Relaxed crystal structures

EuSnBi (I41/amd), relaxed in r2SCAN+rVV10:
{"group": "I4_1/amd", "origin": 2, "cell": {"a": 4.733, "c": 31.104}, "sites": [["Eu", "8e", 0, 0.25, 0.3009], ["Sn", "8e", 0, 0.25, 0.1236], ["Bi", "8e", 0, 0.25, 0.7915]]}

CaGaSn (P63/mmc), relaxed in r2SCAN+rVV10:
{"group": "P6_3/mmc", "cell": {"a": 4.453, "c": 17.596}, "sites": [["Ca", "2a", 0, 0, 0], ["Ca", "2b", 0, 0, 0.25], ["Ga", "4f", "1/3", "2/3", 0.1664], ["Sn", "4f", "1/3", "2/3", 0.6144]]}

CaGaSn (P3m1), relaxed in r2SCAN+rVV10:
{"group": "P3m1", "cell": {"a": 4.42, "c": 4.549}, "sites": [["Ca", "1a", 0, 0, 0], ["Ga", "1b", "1/3", "2/3", 0.6129], ["Sn", "1c", "2/3", "1/3", 0.4466]]}

SrZnSn (P63/mmc), relaxed in r2SCAN+rVV10:
{"group": "P6_3/mmc", "cell": {"a": 4.59, "c": 9.115}, "sites": [["Sr", "2a", 0, 0, 0], ["Zn", "2c", "1/3", "2/3", 0.25], ["Sn", "2d", "1/3", "2/3", 0.75]]}

SrGaSn (P63/mmc), relaxed in PBE:
{"group": "P6_3/mmc", "cell": {"a": 4.631, "c": 18.774}, "sites": [["Sr", "2a", 0, 0, 0], ["Sr", "2b", 0, 0, 0.25], ["Ga", "4f", "1/3", "2/3", 0.1616], ["Sn", "4f", "1/3", "2/3", 0.6161]]}

YRhSn (P-62m), relaxed in r2SCAN+rVV10:
{"group": "P-62m", "cell": {"a": 7.531, "c": 3.793}, "sites": [["Y", "3g", 0.5944, 0, 0.5], ["Sn", "3f", 0.2618, 0, 0], ["Rh", "2c", "1/3", "2/3", 0], ["Rh", "1b", 0, 0, 0.5]]}

GdIrSn (P-62m), relaxed in r2SCAN+rVV10:
{"group": "P-62m", "cell": {"a": 7.34, "c": 4.084}, "sites": [["Gd", "3g", 0.5901, 0, 0.5], ["Sn", "3f", 0.2532, 0, 0], ["Ir", "2c", "1/3", "2/3", 0], ["Ir", "1b", 0, 0, 0.5]]}

CaPdSn (P-62m), relaxed in PBE:
{"group": "P-62m", "cell": {"a": 7.47, "c": 4.262}, "sites": [["Ca", "3g", 0.5911, 0, 0.5], ["Sn", "3f", 0.2531, 0, 0], ["Pd", "2c", "1/3", "2/3", 0], ["Pd", "1b", 0, 0, 0.5]]}

YCoSn (P-62m), relaxed in r2SCAN+rVV10:
{"group": "P-62m", "cell": {"a": 7.391, "c": 3.767}, "sites": [["Y", "3g", 0.6003, 0, 0.5], ["Sn", "3f", 0.2573, 0, 0], ["Co", "2c", "1/3", "2/3", 0], ["Co", "1b", 0, 0, 0.5]]}

YCoSn (P-62m), relaxed in PBE:
{"group": "P-62m", "cell": {"a": 7.385, "c": 3.778}, "sites": [["Y", "3g", 0.5942, 0, 0.5], ["Sn", "3f", 0.26, 0, 0], ["Co", "2c", "1/3", "2/3", 0], ["Co", "1b", 0, 0, 0.5]]}

LuPtSn (P-62m), relaxed in r2SCAN+rVV10:
{"group": "P-62m", "cell": {"a": 7.385, "c": 3.913}, "sites": [["Lu", "3g", 0.597, 0, 0.5], ["Sn", "3f", 0.2617, 0, 0], ["Pt", "2c", "1/3", "2/3", 0], ["Pt", "1b", 0, 0, 0.5]]}
